Relaxed structures from a DFT study of Co(CO)3(NO) adsorbed on Si-terminated CoSi2(111) precovered with 2.7 Co per nm²

They can include metastable forms and reference structures, such as a clean host or a free molecule. Learned potentials proposed many of the starting structures, and made any amorphous part.

A slab (C3Co40NO4Si72), relaxed in rev-vdW-DF2 with the first 54 atoms held:
120
Lattice="11.3475 0 0 -5.6737 9.8272 0 0 0 30" pbc="T T F"
Si 0 2.184 6
Si 3.783 2.184 6
Si 7.565 2.184 6
Si -1.891 5.46 6
Si 1.891 5.46 6
Si 5.674 5.46 6
Si -3.782 8.735 6
Si 0 8.735 6
Si 3.783 8.735 6
Co 1.891 1.092 6.772
Co 5.674 1.092 6.772
Co 9.456 1.092 6.772
Co 0 4.368 6.772
Co 3.783 4.368 6.772
Co 7.565 4.368 6.772
Co -1.891 7.643 6.772
Co 1.891 7.643 6.772
Co 5.674 7.643 6.772
Si 0 0 7.544
Si 3.783 0 7.544
Si 7.565 0 7.544
Si -1.891 3.276 7.544
Si 1.891 3.276 7.544
Si 5.674 3.276 7.544
Si -3.783 6.552 7.544
Si 0 6.552 7.544
Si 3.783 6.552 7.544
Si 1.891 1.092 9.088
Si 5.674 1.092 9.088
Si 9.456 1.092 9.088
Si 0 4.368 9.088
Si 3.783 4.368 9.088
Si 7.565 4.368 9.088
Si -1.891 7.643 9.088
Si 1.891 7.643 9.088
Si 5.674 7.643 9.088
Co 0 0 9.861
Co 3.783 0 9.861
Co 7.565 0 9.861
Co -1.891 3.276 9.861
Co 1.891 3.276 9.861
Co 5.674 3.276 9.861
Co -3.783 6.552 9.861
Co 0 6.552 9.861
Co 3.783 6.552 9.861
Si 0 2.184 10.633
Si 3.783 2.184 10.633
Si 7.565 2.184 10.633
Si -1.891 5.46 10.633
Si 1.891 5.46 10.633
Si 5.674 5.46 10.633
Si -3.782 8.735 10.633
Si 0 8.735 10.633
Si 3.783 8.735 10.633
Si -1.862 3.259 12.209
Si 1.911 3.256 12.184
Si 5.709 3.256 12.187
Si -3.744 6.534 12.19
Si 0.019 6.535 12.189
Si 3.81 6.537 12.192
Si -5.641 9.819 12.187
Si -1.865 9.813 12.165
Si 1.915 9.817 12.187
Co 3.806 2.171 12.921
Co 1.9 5.437 12.926
Co 5.713 5.44 12.929
Co -3.753 8.723 12.94
Co 0.017 8.724 12.936
Co 3.809 8.741 12.929
Co 0.032 2.165 12.971
Co 7.585 2.166 12.968
Co -1.865 5.451 12.97
Si 1.922 1.083 13.729
Si 5.685 1.083 13.725
Si 9.476 1.09 13.739
Si 0.015 4.353 13.746
Si 3.801 4.369 13.698
Si 7.591 4.354 13.744
Si -1.87 7.629 13.749
Si 1.92 7.627 13.695
Si 5.683 7.627 13.7
Si 3.808 2.204 15.169
Si 5.698 5.45 15.248
Si 1.917 5.451 15.242
Si -3.772 8.712 15.182
Si 0.033 8.716 15.182
Si 3.807 8.717 15.244
Si 0.081 2.142 15.29
Si 7.542 2.143 15.29
Si -1.863 5.499 15.297
Co 2.013 1.048 16.047
Co 5.61 1.057 16.045
Co 3.807 4.363 15.991
Co 1.925 7.628 15.983
Co 5.689 7.626 15.991
Co 9.485 1.09 16.054
Co 0.022 4.346 16.066
Co 7.596 4.35 16.063
Co -1.87 7.696 16.087
Si 3.802 6.542 16.643
Si -1.87 3.266 16.681
Si 1.91 3.3 16.75
Si 5.705 3.305 16.754
Si 0.053 6.503 16.779
Si 7.554 6.502 16.783
Si 1.959 9.823 16.764
Si 5.653 9.82 16.767
Si -1.863 9.814 17.313
Co -3.837 8.713 17.474
Co 0.105 8.712 17.472
Co 3.807 2.257 17.562
C -3.203 9.426 19.245
C -0.524 9.425 19.246
N 3.8 2.669 19.304
Co 3.81 0.844 19.561
O -3.967 8.573 19.601
O 0.242 8.572 19.598
O 3.792 3.655 19.979
C 3.811 0.832 21.34
O 3.812 0.784 22.488

A slab (C3Co40NO4Si72), relaxed in rev-vdW-DF2 with the first 54 atoms held:
120
Lattice="11.3475 0 0 -5.6737 9.8272 0 0 0 30" pbc="T T F"
Si 0 2.184 6
Si 3.783 2.184 6
Si 7.565 2.184 6
Si -1.891 5.46 6
Si 1.891 5.46 6
Si 5.674 5.46 6
Si -3.782 8.735 6
Si 0 8.735 6
Si 3.783 8.735 6
Co 1.891 1.092 6.772
Co 5.674 1.092 6.772
Co 9.456 1.092 6.772
Co 0 4.368 6.772
Co 3.783 4.368 6.772
Co 7.565 4.368 6.772
Co -1.891 7.643 6.772
Co 1.891 7.643 6.772
Co 5.674 7.643 6.772
Si 0 0 7.544
Si 3.783 0 7.544
Si 7.565 0 7.544
Si -1.891 3.276 7.544
Si 1.891 3.276 7.544
Si 5.674 3.276 7.544
Si -3.783 6.552 7.544
Si 0 6.552 7.544
Si 3.783 6.552 7.544
Si 1.891 1.092 9.088
Si 5.674 1.092 9.088
Si 9.456 1.092 9.088
Si 0 4.368 9.088
Si 3.783 4.368 9.088
Si 7.565 4.368 9.088
Si -1.891 7.643 9.088
Si 1.891 7.643 9.088
Si 5.674 7.643 9.088
Co 0 0 9.861
Co 3.783 0 9.861
Co 7.565 0 9.861
Co -1.891 3.276 9.861
Co 1.891 3.276 9.861
Co 5.674 3.276 9.861
Co -3.783 6.552 9.861
Co 0 6.552 9.861
Co 3.783 6.552 9.861
Si 0 2.184 10.633
Si 3.783 2.184 10.633
Si 7.565 2.184 10.633
Si -1.891 5.46 10.633
Si 1.891 5.46 10.633
Si 5.674 5.46 10.633
Si -3.782 8.735 10.633
Si 0 8.735 10.633
Si 3.783 8.735 10.633
Si 7.584 0 12.181
Si -1.883 3.266 12.184
Si 1.931 3.277 12.177
Si 5.685 3.259 12.182
Si -3.76 6.538 12.183
Si 0.007 6.524 12.187
Si 3.845 6.526 12.195
Si -5.65 9.824 12.171
Si -1.869 9.814 12.168
Co 0.04 2.196 12.916
Co 1.929 5.461 12.924
Co -3.761 8.732 12.937
Co 0.014 8.723 12.936
Co 3.807 8.723 12.927
Co 3.789 2.155 12.958
Co 7.56 2.188 12.977
Co -1.903 5.434 12.996
Co 5.737 5.422 12.99
Si 9.491 1.095 13.645
Si 1.872 1.089 13.745
Si 0.029 4.366 13.69
Si 3.805 4.361 13.736
Si -1.881 7.617 13.735
Si 1.927 7.637 13.716
Si 5.677 7.624 13.732
Si 5.694 1.087 13.752
Si 7.593 4.336 13.848
Si -3.744 8.744 15.146
Si -0.016 8.715 15.144
Si 3.755 2.097 15.183
Si 0.059 2.182 15.229
Si 1.942 5.486 15.23
Si 3.812 8.744 15.234
Si 7.536 2.164 15.286
Si 5.718 5.43 15.314
Si -1.888 5.474 15.313
Co 9.527 1.153 15.912
Co 0.065 4.4 15.978
Co 3.804 4.363 16.04
Co 5.663 7.633 16.045
Co 1.945 7.671 16.036
Co 5.685 1.05 16.092
Co 1.821 1.069 16.109
Co -1.887 7.64 16.076
Co 7.578 4.32 16.404
Si 3.792 6.536 16.641
Si -1.718 3.323 16.68
Si -3.791 6.571 16.738
Si 5.653 3.222 16.817
Si 1.85 3.332 16.823
Si 0.059 6.486 16.797
Si 1.94 9.814 16.897
Si 5.465 9.735 17.101
Si -1.885 9.821 17.14
Co -3.865 8.748 17.326
Co 0.046 8.663 17.334
Co 3.73 2.236 17.369
N 8.896 0.939 17.746
O 9.986 0.197 18.377
C 7.486 4.498 18.403
Co 8.322 2.834 18.468
O 7.049 5.288 19.177
C -1.62 3.216 19.457
C 7.133 2.167 19.646
O -0.741 3.469 20.157
O 6.443 1.723 20.451

A slab (C3Co40NO4Si72), relaxed in rev-vdW-DF2 with the first 54 atoms held:
120
Lattice="11.3475 0 0 -5.6737 9.8272 0 0 0 30" pbc="T T F"
Si 0 2.184 6
Si 3.783 2.184 6
Si 7.565 2.184 6
Si -1.891 5.46 6
Si 1.891 5.46 6
Si 5.674 5.46 6
Si -3.782 8.735 6
Si 0 8.735 6
Si 3.783 8.735 6
Co 1.891 1.092 6.772
Co 5.674 1.092 6.772
Co 9.456 1.092 6.772
Co 0 4.368 6.772
Co 3.783 4.368 6.772
Co 7.565 4.368 6.772
Co -1.891 7.643 6.772
Co 1.891 7.643 6.772
Co 5.674 7.643 6.772
Si 0 0 7.544
Si 3.783 0 7.544
Si 7.565 0 7.544
Si -1.891 3.276 7.544
Si 1.891 3.276 7.544
Si 5.674 3.276 7.544
Si -3.783 6.552 7.544
Si 0 6.552 7.544
Si 3.783 6.552 7.544
Si 1.891 1.092 9.088
Si 5.674 1.092 9.088
Si 9.456 1.092 9.088
Si 0 4.368 9.088
Si 3.783 4.368 9.088
Si 7.565 4.368 9.088
Si -1.891 7.643 9.088
Si 1.891 7.643 9.088
Si 5.674 7.643 9.088
Co 0 0 9.861
Co 3.783 0 9.861
Co 7.565 0 9.861
Co -1.891 3.276 9.861
Co 1.891 3.276 9.861
Co 5.674 3.276 9.861
Co -3.783 6.552 9.861
Co 0 6.552 9.861
Co 3.783 6.552 9.861
Si 0 2.184 10.633
Si 3.783 2.184 10.633
Si 7.565 2.184 10.633
Si -1.891 5.46 10.633
Si 1.891 5.46 10.633
Si 5.674 5.46 10.633
Si -3.782 8.735 10.633
Si 0 8.735 10.633
Si 3.783 8.735 10.633
Si -1.859 3.259 12.207
Si 1.919 3.253 12.181
Si 5.712 3.258 12.19
Si -3.759 6.529 12.185
Si 0.021 6.527 12.185
Si 3.811 6.538 12.194
Si -5.643 9.815 12.186
Si -1.863 9.805 12.168
Si 1.918 9.818 12.189
Co 3.812 2.164 12.918
Co 1.91 5.44 12.928
Co 5.698 5.434 12.944
Co -3.754 8.722 12.932
Co 0.022 8.715 12.938
Co 3.807 8.738 12.938
Co 0.037 2.164 12.968
Co 7.593 2.169 12.962
Co -1.873 5.452 12.957
Si 1.913 1.077 13.734
Si 5.7 1.083 13.729
Si 9.484 1.089 13.745
Si 0.018 4.352 13.712
Si 3.789 4.355 13.718
Si 7.585 4.356 13.748
Si -1.879 7.628 13.741
Si 1.924 7.627 13.708
Si 5.686 7.627 13.704
Si 3.811 2.153 15.149
Si 1.899 5.46 15.241
Si -3.775 8.703 15.179
Si -0.005 8.732 15.17
Si 7.559 2.146 15.287
Si 0.078 2.155 15.304
Si 5.661 5.426 15.264
Si -1.881 5.479 15.274
Si 3.799 8.721 15.259
Co 1.965 1.014 16.043
Co 3.744 4.322 16.03
Co -0.003 4.359 16.01
Co 1.916 7.629 16.007
Co 5.685 7.617 15.993
Co 5.656 1.057 16.056
Co 9.484 1.081 16.066
Co 7.57 4.354 16.071
Co -1.891 7.669 16.078
Si 3.784 6.517 16.634
Si -1.88 3.265 16.683
Si -3.761 6.515 16.747
Si 7.638 0.012 16.822
Si 11.326 0.016 16.782
Si 5.696 3.28 16.763
Si 0.026 6.464 16.822
Si 1.805 3.398 16.948
Si -1.841 9.744 17.12
Co 3.751 2.175 17.438
Co 0.144 8.635 17.422
Co -3.912 8.684 17.571
O 1.611 3.192 18.742
N 2.689 2.38 18.812
C 6.728 7.969 19.003
Co 3.094 0.708 19.247
C -1.182 9.502 19.529
O -0.193 8.863 19.606
O 6.22 7.465 19.912
C 1.988 0.388 20.602
O 1.305 0.226 21.511

A slab (C3Co40NO4Si72, net moment 0.9 μB), relaxed in rev-vdW-DF2 with the first 54 atoms held:
120
Lattice="11.3475 0 0 -5.6737 9.8272 0 0 0 30" pbc="T T F"
Si 0 2.184 6
Si 3.783 2.184 6
Si 7.565 2.184 6
Si -1.891 5.46 6
Si 1.891 5.46 6
Si 5.674 5.46 6
Si -3.782 8.735 6
Si 0 8.735 6
Si 3.783 8.735 6
Co 1.891 1.092 6.772
Co 5.674 1.092 6.772
Co 9.456 1.092 6.772
Co 0 4.368 6.772
Co 3.783 4.368 6.772
Co 7.565 4.368 6.772
Co -1.891 7.643 6.772
Co 1.891 7.643 6.772
Co 5.674 7.643 6.772
Si 0 0 7.544
Si 3.783 0 7.544
Si 7.565 0 7.544
Si -1.891 3.276 7.544
Si 1.891 3.276 7.544
Si 5.674 3.276 7.544
Si -3.783 6.552 7.544
Si 0 6.552 7.544
Si 3.783 6.552 7.544
Si 1.891 1.092 9.088
Si 5.674 1.092 9.088
Si 9.456 1.092 9.088
Si 0 4.368 9.088
Si 3.783 4.368 9.088
Si 7.565 4.368 9.088
Si -1.891 7.643 9.088
Si 1.891 7.643 9.088
Si 5.674 7.643 9.088
Co 0 0 9.861
Co 3.783 0 9.861
Co 7.565 0 9.861
Co -1.891 3.276 9.861
Co 1.891 3.276 9.861
Co 5.674 3.276 9.861
Co -3.783 6.552 9.861
Co 0 6.552 9.861
Co 3.783 6.552 9.861
Si 0 2.184 10.633
Si 3.783 2.184 10.633
Si 7.565 2.184 10.633
Si -1.891 5.46 10.633
Si 1.891 5.46 10.633
Si 5.674 5.46 10.633
Si -3.782 8.735 10.633
Si 0 8.735 10.633
Si 3.783 8.735 10.633
Si 0.032 0.015 12.18
Si -1.866 3.265 12.198
Si 1.919 3.27 12.178
Si 5.699 3.258 12.182
Si 0.01 6.532 12.186
Si 3.816 6.532 12.191
Si 7.585 6.506 12.194
Si -1.878 9.817 12.167
Si 1.919 9.82 12.181
Co 3.798 2.17 12.939
Co 7.582 2.174 12.95
Co 1.906 5.446 12.926
Co -3.766 8.712 12.916
Co 0.005 8.734 12.928
Co 3.823 8.742 12.92
Co 0.035 2.199 12.977
Co -1.871 5.434 12.994
Co 5.691 5.415 12.977
Si 1.892 1.078 13.73
Si 5.705 1.092 13.733
Si 9.481 1.101 13.722
Si -1.87 7.616 13.725
Si 1.918 7.643 13.667
Si 5.669 7.609 13.713
Si 7.589 4.342 13.771
Si 0.026 4.366 13.792
Si 3.774 4.362 13.761
Si 3.803 2.141 15.148
Si -3.8 8.692 15.12
Si 1.916 5.496 15.219
Si 3.835 8.747 15.233
Si 0.009 8.776 15.174
Si 7.552 2.14 15.26
Si 0.081 2.184 15.282
Si -1.869 5.447 15.32
Si 5.659 5.389 15.305
Co 1.931 7.684 15.935
Co 1.957 1 16.049
Co 9.512 1.117 16.024
Co 5.679 7.581 16.025
Co -1.875 7.686 16.037
Co 5.682 1.077 16.073
Co 3.691 4.349 16.113
Co 7.616 4.32 16.107
Co 0.117 4.427 16.177
Si 0.053 6.63 16.637
Si 3.772 6.564 16.642
Si 7.665 0.023 16.751
Si 7.559 6.472 16.803
Si 5.631 9.801 16.786
Si 9.465 3.193 16.88
Si 5.729 3.314 16.856
Si 1.737 3.029 17.112
Si -1.84 9.793 17.194
Co 3.807 2.217 17.323
Co -3.81 8.669 17.325
Co 0.117 8.707 17.494
N -0.483 3.771 17.919
O 0.501 2.781 18.322
Co -0.232 5.493 18.703
C 0.086 7.278 18.888
C -1.84 5.627 19.449
O 0.353 8.266 19.525
C 1.197 5.099 19.717
O -2.804 5.736 20.074
O 2.06 4.928 20.458
